Relaxed structures: Pd(111) on TiO2(101) (rutile structure)

The metal film is strained to fit the substrate, and the learned potential PET-MAD placed it. DFT then relaxed the substrate's upper half and the film's two nearest planes, with the rest of the film rigid.

The substrate's slab alone (64 O and 32 Ti atoms), relaxed in r2SCAN+rVV10:
96
Lattice="-5.4516 4.5833 0 -10.9033 -9.1667 0 0 0 28.606" pbc="T T F"
O -9.826 -5.907 5.5
O -12.551 -5.552 5.5
O -7.1 -5.551 5.5
O -9.826 -1.323 5.5
O -4.374 -1.323 5.5
O -7.1 -0.968 5.5
O -1.648 -0.968 5.5
O -4.374 3.26 5.5
Ti -11.277 -6.633 6.308
Ti -14.002 -4.825 6.308
Ti -8.551 -4.825 6.308
Ti -11.277 -2.05 6.308
Ti -5.825 -2.05 6.308
Ti -8.551 -0.242 6.308
Ti -3.099 -0.242 6.308
Ti -5.825 2.534 6.308
O -10.203 -8.261 6.947
O -10.203 -3.677 6.947
O -4.751 -3.677 6.947
O -12.928 -3.198 6.947
O -7.477 -3.198 6.947
O -4.751 0.906 6.947
O -7.477 1.386 6.947
O -2.025 1.386 6.947
O -11.411 -5.957 7.987
O -14.137 -5.501 7.987
O -8.685 -5.501 7.987
O -11.411 -1.374 7.987
O -5.959 -1.374 7.987
O -8.685 -0.917 7.987
O -3.234 -0.917 7.987
O -5.959 3.21 7.987
Ti -13.013 -7.032 8.649
Ti -15.739 -4.426 8.648
Ti -10.287 -4.426 8.648
Ti -13.013 -2.449 8.649
Ti -7.561 -2.449 8.649
Ti -10.287 0.157 8.648
Ti -4.836 0.157 8.648
Ti -7.561 2.135 8.649
O -11.8 -8.27 9.462
O -11.8 -3.686 9.462
O -6.348 -3.686 9.462
O -14.526 -3.189 9.462
O -9.074 -3.189 9.462
O -6.348 0.897 9.462
O -9.074 1.395 9.462
O -3.622 1.395 9.462
O -12.991 -5.986 10.417
O -7.539 -5.986 10.417
O -10.265 -5.472 10.417
O -7.539 -1.403 10.417
O -2.087 -1.403 10.417
O -10.265 -0.889 10.417
O -4.813 -0.889 10.417
O -4.813 3.695 10.417
Ti -9.06 -6.717 11.237
Ti -11.786 -4.74 11.237
Ti -6.335 -4.74 11.237
Ti -9.06 -2.134 11.237
Ti -3.609 -2.134 11.237
Ti -6.335 -0.157 11.237
Ti -0.883 -0.157 11.237
Ti -3.609 2.449 11.237
O -10.66 -7.791 11.9
O -13.385 -3.667 11.9
O -7.934 -3.667 11.9
O -10.66 -3.208 11.9
O -5.208 -3.208 11.9
O -7.934 0.917 11.9
O -2.482 0.917 11.9
O -5.208 1.375 11.9
O -14.595 -5.969 12.939
O -9.143 -5.969 12.939
O -11.869 -5.489 12.939
O -9.143 -1.385 12.939
O -3.691 -1.385 12.939
O -11.869 -0.906 12.939
O -6.417 -0.906 12.939
O -6.417 3.677 12.939
Ti -10.793 -7.117 13.58
Ti -13.519 -4.341 13.58
Ti -8.067 -4.341 13.58
Ti -10.793 -2.533 13.58
Ti -5.341 -2.533 13.58
Ti -8.067 0.242 13.58
Ti -2.616 0.242 13.58
Ti -5.341 2.05 13.58
O -12.245 -7.843 14.387
O -14.971 -3.615 14.387
O -9.519 -3.615 14.387
O -12.245 -3.26 14.387
O -6.793 -3.26 14.387
O -9.519 0.968 14.387
O -4.068 0.968 14.387
O -6.793 1.324 14.387

The strained film alone (60 Pd atoms), relaxed in r2SCAN+rVV10:
60
Lattice="-5.4516 4.5833 0 -10.9033 -9.1667 0 0 0 28.606" pbc="T T F"
Pd -10.973 -7.66 16.654
Pd -13.517 -6.744 16.654
Pd -8.793 -5.827 16.654
Pd -11.337 -4.91 16.654
Pd -13.881 -3.994 16.654
Pd -6.612 -3.994 16.654
Pd -9.156 -3.077 16.654
Pd -11.7 -2.16 16.654
Pd -4.431 -2.16 16.654
Pd -6.975 -1.244 16.654
Pd -9.52 -0.327 16.654
Pd -2.251 -0.327 16.654
Pd -4.795 0.59 16.654
Pd -7.339 1.506 16.654
Pd -5.158 3.34 16.654
Pd -9.423 -7.269 18.9
Pd -11.967 -6.352 18.9
Pd -14.511 -5.435 18.9
Pd -7.242 -5.435 18.9
Pd -9.786 -4.519 18.9
Pd -12.33 -3.602 18.9
Pd -5.062 -3.602 18.9
Pd -7.606 -2.685 18.9
Pd -10.15 -1.769 18.9
Pd -2.881 -1.769 18.9
Pd -5.425 -0.852 18.9
Pd -7.969 0.065 18.9
Pd -0.7 0.065 18.9
Pd -3.244 0.981 18.9
Pd -5.788 1.898 18.9
Pd -10.412 -5.97 21.111
Pd -12.956 -5.054 21.111
Pd -15.5 -4.137 21.111
Pd -8.231 -4.137 21.111
Pd -10.775 -3.22 21.111
Pd -13.319 -2.304 21.111
Pd -6.051 -2.304 21.111
Pd -8.595 -1.387 21.111
Pd -11.139 -0.47 21.111
Pd -3.87 -0.47 21.111
Pd -6.414 0.446 21.111
Pd -8.958 1.363 21.111
Pd -1.689 1.363 21.111
Pd -4.233 2.28 21.111
Pd -6.777 3.196 21.111
Pd -11.018 -7.498 23.358
Pd -13.562 -6.581 23.358
Pd -8.837 -5.665 23.358
Pd -11.381 -4.748 23.358
Pd -13.925 -3.831 23.358
Pd -6.656 -3.831 23.358
Pd -9.2 -2.915 23.358
Pd -11.745 -1.998 23.358
Pd -4.476 -1.998 23.358
Pd -7.02 -1.081 23.358
Pd -9.564 -0.165 23.358
Pd -2.295 -0.165 23.358
Pd -4.839 0.752 23.358
Pd -7.383 1.669 23.358
Pd -5.203 3.502 23.358
